Relaxed structures: R-3c AlF3(10-14) on R-3m CuRhO2(10-14)

2 cells of AlF3(10-14) on 3 of CuRhO2(10-14), with [20-2-1] along [20-2-1]; the film is strained by −3.2% and −3.9% in the plane and +1.2% along its normal. The learned potential PET-MAD placed the film on the substrate, for up to three pairs of terminations. DFT then relaxed up to 6 Å on each side of the interface, with the rest of the substrate held and the rest of the film rigid, and the same atoms of each slab alone.

The interface (32 Al, 30 Cu, 96 F, 60 O and 30 Rh atoms), relaxed in r2SCAN+rVV10:
248
Lattice="0 6.7063 0 -9.2158 0 0 0 0 56" pbc="T T F"
O -6.147 3.309 6.544
O -3.075 3.309 6.544
O -0.003 3.309 6.544
Rh -7.684 3.411 7.636
Rh -4.612 3.411 7.636
Rh -1.54 3.411 7.636
Cu -7.682 1.103 8.229
Cu -4.61 1.103 8.229
Cu -1.538 1.103 8.229
O -7.681 6.052 8.662
O -4.609 6.052 8.662
O -1.537 6.052 8.662
O -6.147 3.777 8.972
O -3.075 3.777 8.972
O -0.003 3.777 8.972
Rh -6.145 5.554 9.842
Rh -3.073 5.554 9.842
Rh -0.001 5.554 9.842
Cu -6.148 2.244 9.978
Cu -3.076 2.244 9.978
Cu -0.004 2.244 9.978
O -6.144 0.627 10.868
O -3.072 0.627 10.868
O -0.001 0.627 10.868
O -7.68 5.114 11.165
O -4.608 5.114 11.165
O -1.536 5.114 11.165
Rh -7.68 0.21 12.129
Rh -4.608 0.21 12.129
Rh -1.536 0.21 12.129
Cu -7.68 3.563 12.129
Cu -4.608 3.563 12.129
Cu -1.536 3.563 12.129
O -7.68 2.011 13.096
O -4.608 2.011 13.096
O -1.536 2.011 13.096
O -6.144 6.521 13.419
O -3.072 6.521 13.419
O 0 6.521 13.419
Rh -6.144 1.617 14.386
Rh -3.072 1.617 14.386
Rh 0 1.617 14.386
Cu -6.144 4.97 14.386
Cu -3.072 4.97 14.386
Cu 0 4.97 14.386
O -6.144 3.418 15.354
O -3.072 3.418 15.354
O 0 3.418 15.354
O -7.68 1.222 15.677
O -4.608 1.222 15.677
O -1.536 1.222 15.677
Rh -7.68 3.024 16.644
Rh -4.608 3.024 16.644
Rh -1.536 3.024 16.644
Cu -7.68 6.377 16.644
Cu -4.608 6.377 16.644
Cu -1.536 6.377 16.644
O -7.68 4.825 17.611
O -4.608 4.825 17.611
O -1.536 4.825 17.611
O -6.144 2.629 17.935
O -3.072 2.629 17.935
O 0 2.629 17.935
Cu -6.144 1.078 18.902
Cu -3.072 1.078 18.902
Cu 0 1.078 18.902
Rh -6.144 4.431 18.902
Rh -3.072 4.431 18.902
Rh 0 4.431 18.902
O -6.144 6.233 19.869
O -3.072 6.233 19.869
O 0 6.233 19.869
O -7.68 4.036 20.193
O -4.608 4.036 20.193
O -1.536 4.036 20.193
Cu -7.68 2.485 21.16
Cu -4.608 2.485 21.16
Cu -1.536 2.485 21.16
Rh -7.68 5.838 21.16
Rh -4.608 5.838 21.16
Rh -1.536 5.838 21.16
O -7.68 0.933 22.127
O -4.608 0.933 22.127
O -1.536 0.933 22.127
O -6.144 5.444 22.451
O -3.072 5.444 22.451
O 0 5.444 22.451
Cu -6.152 3.877 23.338
Rh -6.144 0.542 23.411
Rh -3.064 0.541 23.419
Rh -0.005 0.53 23.418
Cu -3.008 3.894 23.399
Cu -0.057 3.885 23.404
O -6.15 2.366 24.314
O -0.051 2.335 24.376
O -3.027 2.356 24.367
O -1.535 0.109 24.725
O -7.678 0.158 24.712
O -4.603 0.199 24.715
Rh -7.695 1.99 25.616
Rh -4.608 2.034 25.612
Rh -1.544 1.923 25.693
Cu -1.583 5.254 25.732
Cu -7.731 5.357 25.757
Cu -4.533 5.403 25.759
O -7.77 3.775 26.655
O -4.57 3.836 26.67
O -6.133 1.593 26.833
O -1.567 3.703 26.753
O -9.146 1.491 26.915
O -3.15 1.567 26.916
Cu -5.95 6.638 27.617
Cu -3.202 0.028 27.893
Rh -6.153 3.268 27.874
Rh -0.029 3.14 27.994
Rh -3.133 3.209 28.022
Cu -8.463 0.31 28.195
O -1.587 2.272 28.941
F -5.768 5.177 28.861
O -7.532 2.328 28.978
F -0.578 4.877 29.106
O -4.814 2.651 29.18
F -2.969 5.444 29.245
F -7.814 6.167 29.769
F -1.144 0.342 30.424
F -5.676 0.527 30.36
Al -6.26 2.26 30.379
Al -1.592 5.321 30.503
Al -6.356 5.605 30.59
Al -1.71 2.036 30.651
F -6.851 3.932 30.72
F -2.267 3.723 30.812
F -4.825 5.117 31.432
F -3.124 1.524 31.497
F -7.595 1.659 31.524
F -0.2 4.958 31.576
F -5.335 2.446 31.981
F -0.673 2.372 31.999
F -2.547 5.796 31.998
F -7.112 5.878 32.195
Al -8.49 1.925 33.045
Al -4 1.95 33.048
F -3.387 3.619 33.027
Al -3.956 5.308 33.009
F -9.159 0.266 33.062
F -4.568 0.274 33.075
F -7.95 3.622 33.094
Al -8.546 5.301 33.096
F -7.113 1.421 34.04
F -2.547 1.464 34.017
F -5.369 4.8 34.018
F -0.76 4.796 34.042
F -0.226 2.233 34.564
F -4.847 2.268 34.589
F -7.695 5.608 34.643
F -3.055 5.596 34.559
F -5.655 0.077 35.572
F -1.047 0.077 35.572
Al -6.249 1.752 35.573
Al -1.641 1.752 35.573
F -6.843 3.429 35.573
F -2.235 3.429 35.573
Al -6.248 5.106 35.573
Al -1.641 5.106 35.573
F -7.667 1.284 36.563
F -3.059 1.284 36.563
F -4.831 4.638 36.565
F -0.223 4.638 36.565
F -5.364 2.082 37.106
F -0.756 2.082 37.106
F -7.135 5.437 37.106
F -2.527 5.437 37.106
Al -8.553 1.615 38.096
Al -3.945 1.615 38.096
F -7.959 3.292 38.096
F -3.351 3.292 38.096
Al -8.553 4.967 38.097
Al -3.945 4.967 38.097
F -9.146 6.644 38.096
F -4.539 6.644 38.096
F -7.135 1.147 39.088
F -2.527 1.147 39.088
F -5.363 4.499 39.087
F -0.755 4.499 39.087
F -4.831 1.945 39.629
F -0.223 1.945 39.629
F -7.668 5.297 39.63
F -3.06 5.297 39.63
Al -6.249 1.476 40.62
Al -1.641 1.476 40.62
F -6.843 3.153 40.619
F -2.235 3.153 40.619
Al -6.248 4.83 40.62
Al -1.641 4.83 40.62
F -5.655 6.507 40.619
F -1.047 6.507 40.619
F -7.667 1.008 41.61
F -3.059 1.008 41.61
F -4.831 4.362 41.611
F -0.223 4.362 41.611
F -5.364 1.806 42.153
F -0.756 1.806 42.153
F -7.135 5.16 42.152
F -2.527 5.16 42.152
Al -8.553 1.339 43.143
Al -3.945 1.339 43.143
F -7.959 3.015 43.142
F -3.351 3.015 43.142
Al -8.553 4.691 43.143
Al -3.945 4.691 43.143
F -9.146 6.368 43.142
F -4.539 6.368 43.142
F -7.108 0.835 44.108
F -2.5 0.835 44.108
F -5.391 4.187 44.108
F -0.783 4.187 44.108
F -4.799 1.64 44.703
F -0.192 1.64 44.703
F -7.696 4.993 44.702
F -3.088 4.993 44.702
Al -6.214 1.129 45.665
Al -1.606 1.129 45.665
F -6.86 2.793 45.653
F -2.252 2.793 45.653
Al -6.283 4.482 45.665
Al -1.676 4.482 45.665
F -5.637 6.146 45.653
F -1.029 6.146 45.653
F -7.632 0.579 46.59
F -3.024 0.579 46.59
F -4.864 3.932 46.585
F -0.256 3.932 46.585
F -5.346 1.4 47.255
F -0.738 1.4 47.255
F -7.15 4.757 47.255
F -2.542 4.757 47.255
Al -8.455 0.885 48.129
Al -3.847 0.885 48.129
F -7.931 2.594 48.118
F -3.323 2.594 48.118
Al -8.652 4.235 48.125
Al -4.044 4.235 48.125
F -9.169 5.947 48.122
F -4.561 5.947 48.122
F -7.52 0.515 49.446
F -2.912 0.515 49.446
F -4.987 3.856 49.435
F -0.379 3.856 49.435

The strained slab of R-3c AlF3(10-14) alone (32 Al and 96 F atoms), relaxed in r2SCAN+rVV10:
128
Lattice="0 6.7063 0 -9.2158 0 0 0 0 33.6" pbc="T T F"
F -0.617 2.567 6.771
F -7.314 5.935 6.806
F -5.09 2.604 6.869
F -2.757 5.958 6.851
F -5.621 0.493 8.084
F -1.025 0.491 8.088
Al -6.118 2.207 8.105
Al -1.551 2.202 8.085
F -6.846 3.84 8.075
F -2.257 3.85 8.095
Al -6.339 5.557 8.089
Al -1.751 5.562 8.104
F -7.636 1.69 8.954
F -3.048 1.688 8.959
F -4.837 5.04 8.96
F -0.235 5.044 8.955
F -0.719 2.506 9.614
F -7.156 5.858 9.625
F -2.549 5.86 9.649
F -5.338 2.508 9.657
Al -8.512 1.966 10.54
F -7.939 3.655 10.549
Al -8.581 5.318 10.543
F -9.151 0.301 10.552
F -4.556 0.297 10.562
Al -3.906 1.961 10.556
F -3.333 3.65 10.564
Al -3.977 5.315 10.555
F -2.492 1.449 11.512
F -7.102 1.458 11.509
F -5.392 4.806 11.51
F -0.777 4.814 11.509
F -4.798 2.257 12.111
F -0.194 2.257 12.099
F -7.685 5.609 12.101
F -3.085 5.608 12.114
F -5.65 0.08 13.067
F -1.042 0.08 13.067
Al -6.244 1.756 13.068
Al -1.636 1.756 13.068
F -6.838 3.433 13.067
F -2.23 3.433 13.067
Al -6.243 5.11 13.067
Al -1.635 5.11 13.067
F -7.662 1.287 14.057
F -3.054 1.287 14.057
F -4.826 4.641 14.059
F -0.218 4.641 14.059
F -5.359 2.086 14.601
F -0.751 2.086 14.601
F -7.13 5.44 14.6
F -2.522 5.44 14.6
Al -8.547 1.618 15.591
Al -3.939 1.618 15.591
F -7.954 3.295 15.59
F -3.346 3.295 15.59
Al -8.548 4.971 15.591
Al -3.94 4.971 15.591
F -9.141 6.648 15.59
F -4.534 6.648 15.59
F -7.13 1.15 16.582
F -2.522 1.15 16.582
F -5.358 4.502 16.581
F -0.75 4.502 16.581
F -4.826 1.949 17.123
F -0.218 1.949 17.123
F -7.663 5.3 17.124
F -3.055 5.3 17.124
Al -6.244 1.48 18.114
Al -1.636 1.48 18.114
F -6.838 3.156 18.114
F -2.23 3.156 18.114
Al -6.243 4.833 18.114
Al -1.635 4.833 18.114
F -5.65 6.51 18.113
F -1.042 6.51 18.113
F -7.662 1.011 19.104
F -3.054 1.011 19.104
F -4.826 4.365 19.106
F -0.218 4.365 19.106
F -5.359 1.809 19.647
F -0.751 1.809 19.647
F -7.13 5.164 19.647
F -2.522 5.164 19.647
Al -8.547 1.342 20.637
Al -3.939 1.342 20.637
F -7.954 3.019 20.637
F -3.346 3.019 20.637
Al -8.548 4.695 20.637
Al -3.94 4.695 20.637
F -9.141 6.371 20.637
F -4.534 6.371 20.637
F -7.103 0.838 21.602
F -2.495 0.838 21.602
F -5.386 4.19 21.602
F -0.778 4.19 21.602
F -4.794 1.643 22.197
F -0.186 1.643 22.197
F -7.691 4.996 22.197
F -3.083 4.996 22.197
F -6.855 2.796 23.148
F -2.247 2.796 23.148
F -5.632 6.15 23.147
F -1.024 6.15 23.147
Al -6.209 1.132 23.16
Al -1.601 1.132 23.16
Al -6.278 4.486 23.16
Al -1.671 4.486 23.16
F -7.627 0.582 24.084
F -3.019 0.582 24.084
F -4.859 3.935 24.08
F -0.251 3.935 24.08
F -5.341 1.404 24.749
F -0.733 1.404 24.749
F -7.145 4.76 24.749
F -2.537 4.76 24.749
Al -8.45 0.889 25.623
Al -3.842 0.889 25.623
F -7.926 2.598 25.612
F -3.318 2.598 25.612
Al -8.646 4.239 25.62
Al -4.038 4.239 25.62
F -9.164 5.95 25.617
F -4.556 5.95 25.617
F -7.515 0.518 26.94
F -2.907 0.518 26.94
F -4.981 3.859 26.929
F -0.374 3.859 26.929

The interface (32 Al, 30 Cu, 96 F, 60 O and 30 Rh atoms), relaxed in r2SCAN+rVV10:
248
Lattice="0 6.7063 0 -9.2158 0 0 0 0 57.6" pbc="T T F"
O -6.147 3.309 7.136
O -3.075 3.309 7.136
O -0.003 3.309 7.136
Rh -7.684 3.411 8.228
Rh -4.612 3.411 8.228
Rh -1.54 3.411 8.228
Cu -7.682 1.103 8.822
Cu -4.61 1.103 8.822
Cu -1.538 1.103 8.822
O -7.681 6.052 9.255
O -4.609 6.052 9.255
O -1.537 6.052 9.255
O -6.147 3.777 9.565
O -3.075 3.777 9.565
O -0.003 3.777 9.565
Rh -6.145 5.554 10.435
Rh -3.073 5.554 10.435
Rh -0.001 5.554 10.435
Cu -6.148 2.244 10.571
Cu -3.076 2.244 10.571
Cu -0.004 2.244 10.571
O -6.144 0.627 11.461
O -3.072 0.627 11.461
O -0.001 0.627 11.461
O -7.68 5.114 11.757
O -4.608 5.114 11.757
O -1.536 5.114 11.757
Rh -7.68 0.21 12.721
Rh -4.608 0.21 12.721
Rh -1.536 0.21 12.721
Cu -7.68 3.563 12.721
Cu -4.608 3.563 12.721
Cu -1.536 3.563 12.721
O -7.68 2.011 13.688
O -4.608 2.011 13.688
O -1.536 2.011 13.688
O -6.144 6.521 14.012
O -3.072 6.521 14.012
O 0 6.521 14.012
Rh -6.144 1.617 14.979
Rh -3.072 1.617 14.979
Rh 0 1.617 14.979
Cu -6.144 4.97 14.979
Cu -3.072 4.97 14.979
Cu 0 4.97 14.979
O -6.144 3.418 15.946
O -3.072 3.418 15.946
O 0 3.418 15.946
O -7.68 1.222 16.27
O -4.608 1.222 16.27
O -1.536 1.222 16.27
Rh -7.68 3.024 17.237
Rh -4.608 3.024 17.237
Rh -1.536 3.024 17.237
Cu -7.68 6.377 17.237
Cu -4.608 6.377 17.237
Cu -1.536 6.377 17.237
O -7.68 4.825 18.204
O -4.608 4.825 18.204
O -1.536 4.825 18.204
O -6.144 2.629 18.528
O -3.072 2.629 18.528
O 0 2.629 18.528
Cu -6.144 1.078 19.495
Cu -3.072 1.078 19.495
Cu 0 1.078 19.495
Rh -6.144 4.431 19.495
Rh -3.072 4.431 19.495
Rh 0 4.431 19.495
O -6.144 6.233 20.462
O -3.072 6.233 20.462
O 0 6.233 20.462
O -7.68 4.036 20.785
O -4.608 4.036 20.785
O -1.536 4.036 20.785
Cu -7.68 2.485 21.753
Cu -4.608 2.485 21.753
Cu -1.536 2.485 21.753
Rh -7.68 5.838 21.753
Rh -4.608 5.838 21.753
Rh -1.536 5.838 21.753
O -7.68 0.933 22.719
O -4.608 0.933 22.719
O -1.536 0.933 22.719
O -6.144 5.444 23.043
O -3.072 5.444 23.043
O 0 5.444 23.043
Cu -6.137 3.879 23.93
Rh -6.143 0.547 24.005
Rh -3.067 0.533 24.014
Rh -0.009 0.547 24.013
Cu -3.019 3.887 23.996
Cu -0.068 3.896 23.99
O -6.144 2.371 24.908
O -3.03 2.34 24.968
O -0.054 2.362 24.962
O -1.534 0.118 25.322
O -7.685 0.208 25.309
O -4.612 0.172 25.308
Rh -7.687 2.045 26.207
Rh -4.6 2.004 26.213
Rh -1.539 1.934 26.288
Cu -1.496 5.266 26.328
Cu -7.758 5.418 26.357
Cu -4.564 5.373 26.351
O -4.527 3.794 27.249
O -1.512 3.718 27.348
O -7.724 3.851 27.262
O -6.165 1.617 27.435
O -3.151 1.511 27.518
O -9.148 1.589 27.513
Cu -6.35 6.663 28.219
Cu -9.103 0.057 28.499
Rh -6.14 3.296 28.471
Rh -9.164 3.231 28.617
Rh -3.054 3.164 28.591
Cu -3.839 0.341 28.804
O -1.495 2.307 29.545
F -6.543 5.204 29.459
O -4.769 2.365 29.588
F -2.517 4.914 29.702
O -7.484 2.694 29.776
F -0.134 5.483 29.853
F -4.499 6.198 30.372
F -1.964 0.384 31.029
F -6.639 0.567 30.968
Al -6.051 2.298 30.984
Al -1.511 5.365 31.108
Al -5.96 5.645 31.193
Al -1.393 2.077 31.257
F -5.468 3.972 31.325
F -0.836 3.764 31.409
F -7.482 5.164 32.049
F -9.191 1.576 32.1
F -4.717 1.701 32.129
F -2.904 5.007 32.177
F -2.433 2.42 32.606
F -6.99 2.499 32.578
F -0.559 5.847 32.604
F -5.218 5.932 32.8
F -8.932 3.674 33.642
Al -8.364 5.365 33.619
F -7.743 0.329 33.68
F -3.166 0.323 33.659
Al -8.319 2.003 33.652
Al -3.834 1.978 33.653
F -4.378 3.671 33.707
Al -3.777 5.353 33.7
F -5.211 1.474 34.648
F -0.554 1.518 34.626
F -6.951 4.856 34.626
F -2.343 4.844 34.65
F -7.474 2.316 35.195
F -2.878 2.293 35.168
F -4.63 5.664 35.25
F -0.051 5.652 35.169
F -6.664 0.127 36.178
F -2.056 0.127 36.178
Al -6.07 1.804 36.178
Al -1.462 1.804 36.178
F -5.476 3.481 36.178
F -0.868 3.481 36.178
Al -6.071 5.157 36.179
Al -1.463 5.157 36.179
F -4.653 1.336 37.17
F -0.045 1.336 37.17
F -7.488 4.688 37.169
F -2.881 4.688 37.169
F -6.956 2.135 37.711
F -2.348 2.135 37.711
F -5.186 5.486 37.712
F -0.578 5.486 37.712
Al -8.375 1.665 38.702
Al -3.767 1.665 38.702
F -8.968 3.342 38.701
F -4.36 3.342 38.701
Al -8.374 5.019 38.702
Al -3.766 5.019 38.702
F -7.78 6.696 38.701
F -3.172 6.696 38.701
F -5.184 1.197 39.692
F -0.577 1.197 39.692
F -6.957 4.551 39.694
F -2.349 4.551 39.694
F -7.49 1.995 40.235
F -2.882 1.995 40.235
F -4.652 5.35 40.234
F -0.044 5.35 40.234
Al -6.07 1.528 41.225
Al -1.462 1.528 41.225
F -5.476 3.205 41.224
F -0.868 3.205 41.224
Al -6.071 4.88 41.225
Al -1.463 4.88 41.225
F -6.664 6.557 41.225
F -2.056 6.557 41.225
F -4.653 1.06 42.217
F -0.045 1.06 42.217
F -7.488 4.412 42.215
F -2.881 4.412 42.215
F -6.956 1.858 42.758
F -2.348 1.858 42.758
F -5.186 5.21 42.759
F -0.578 5.21 42.759
Al -8.375 1.389 43.749
Al -3.767 1.389 43.749
F -8.968 3.066 43.748
F -4.36 3.066 43.748
Al -8.374 4.743 43.748
Al -3.766 4.743 43.748
F -7.78 6.42 43.748
F -3.172 6.42 43.748
F -5.211 0.879 44.692
F -0.603 0.879 44.692
F -6.951 4.22 44.735
F -2.344 4.22 44.735
F -7.517 1.695 45.306
F -2.909 1.695 45.306
F -4.628 5.047 45.31
F -0.021 5.047 45.31
Al -6.088 1.178 46.245
Al -1.48 1.178 46.245
F -5.448 2.843 46.226
F -0.84 2.843 46.226
F -6.671 6.195 46.218
F -2.063 6.195 46.218
Al -6.047 4.526 46.279
Al -1.439 4.526 46.279
F -4.649 0.655 47.149
F -0.041 0.655 47.149
F -7.445 3.996 47.26
F -2.837 3.996 47.26
F -6.919 1.457 47.84
F -2.311 1.457 47.84
F -5.191 4.819 47.876
F -0.583 4.819 47.876
F -7.673 6.011 48.642
F -3.065 6.011 48.642
Al -8.419 0.914 48.677
Al -3.812 0.914 48.677
F -8.883 2.626 48.73
F -4.276 2.626 48.73
Al -8.333 4.349 48.777
Al -3.725 4.349 48.777
F -4.796 0.479 49.937
F -0.188 0.479 49.937
F -7.873 4.189 50.353
F -3.265 4.189 50.353

The strained slab of R-3c AlF3(10-14) alone (32 Al and 96 F atoms), relaxed in r2SCAN+rVV10:
128
Lattice="0 6.7063 0 -9.2158 0 0 0 0 33.6" pbc="T T F"
F -7.213 2.951 6.642
F -2.603 2.958 6.644
F -5.046 6.299 6.631
F -0.428 6.305 6.63
F -6.734 0.85 7.899
F -2.122 0.859 7.904
Al -6.228 2.563 7.914
Al -1.619 2.572 7.916
F -5.509 4.202 7.901
F -0.897 4.21 7.906
Al -6.019 5.915 7.911
Al -1.408 5.922 7.907
F -4.719 2.05 8.772
F -0.11 2.049 8.766
F -7.528 5.399 8.765
F -2.915 5.405 8.765
F -5.206 6.218 9.447
F -0.6 6.215 9.446
F -7.036 2.863 9.452
F -2.426 2.866 9.457
F -7.814 0.654 10.362
F -3.209 0.661 10.37
Al -8.463 2.318 10.361
Al -3.855 2.325 10.365
F -9.032 4.009 10.369
F -4.426 4.015 10.371
Al -8.39 5.673 10.36
Al -3.78 5.677 10.36
F -5.269 1.812 11.32
F -0.659 1.812 11.322
F -6.981 5.162 11.322
F -2.37 5.166 11.322
F -7.572 2.61 11.921
F -2.962 2.615 11.925
F -4.675 5.971 11.916
F -0.069 5.968 11.915
F -6.715 0.439 12.876
F -2.107 0.439 12.876
Al -6.121 2.116 12.876
Al -1.513 2.116 12.876
F -5.527 3.793 12.875
F -0.919 3.793 12.875
Al -6.121 5.469 12.876
Al -1.513 5.469 12.876
F -4.703 1.648 13.868
F -0.096 1.648 13.868
F -7.539 5 13.866
F -2.931 5 13.866
F -7.007 2.447 14.409
F -2.399 2.447 14.409
F -5.236 5.799 14.409
F -0.628 5.799 14.409
F -7.831 0.302 15.399
F -3.223 0.302 15.399
Al -8.425 1.978 15.399
Al -3.817 1.978 15.399
F -9.019 3.654 15.399
F -4.411 3.654 15.399
Al -8.425 5.331 15.399
Al -3.817 5.331 15.399
F -5.235 1.509 16.389
F -0.627 1.509 16.389
F -7.007 4.863 16.391
F -2.4 4.863 16.391
F -7.54 2.307 16.933
F -2.932 2.307 16.933
F -4.703 5.662 16.932
F -0.095 5.662 16.932
F -6.715 0.163 17.922
F -2.107 0.163 17.922
Al -6.121 1.84 17.922
Al -1.513 1.84 17.922
F -5.527 3.517 17.922
F -0.919 3.517 17.922
Al -6.121 5.193 17.923
Al -1.513 5.193 17.923
F -4.703 1.372 18.914
F -0.096 1.372 18.914
F -7.539 4.724 18.913
F -2.931 4.724 18.913
F -7.007 2.171 19.455
F -2.399 2.171 19.455
F -5.236 5.522 19.456
F -0.628 5.522 19.456
F -7.831 0.026 20.445
F -3.223 0.026 20.445
Al -8.425 1.701 20.446
Al -3.817 1.701 20.446
F -9.019 3.378 20.445
F -4.411 3.378 20.445
Al -8.425 5.055 20.446
Al -3.817 5.055 20.446
F -5.261 1.191 21.389
F -0.653 1.191 21.389
F -7.002 4.532 21.432
F -2.394 4.532 21.432
F -7.568 2.007 22.003
F -2.96 2.007 22.003
F -4.679 5.359 22.008
F -0.071 5.359 22.008
Al -6.138 1.49 22.942
Al -1.53 1.49 22.942
F -5.498 3.155 22.923
F -0.89 3.155 22.923
F -6.722 6.507 22.915
F -2.114 6.507 22.915
Al -6.098 4.839 22.976
Al -1.49 4.839 22.976
F -4.699 0.967 23.846
F -0.091 0.967 23.846
F -7.495 4.309 23.957
F -2.888 4.309 23.957
F -6.97 1.77 24.537
F -2.362 1.77 24.537
F -5.241 5.131 24.573
F -0.633 5.131 24.573
F -7.724 6.323 25.34
F -3.116 6.323 25.34
Al -8.47 1.227 25.375
Al -3.862 1.227 25.375
F -8.934 2.938 25.427
F -4.326 2.938 25.427
Al -8.384 4.661 25.474
Al -3.776 4.661 25.474
F -4.847 0.792 26.634
F -0.239 0.792 26.634
F -7.924 4.502 27.05
F -3.316 4.502 27.05
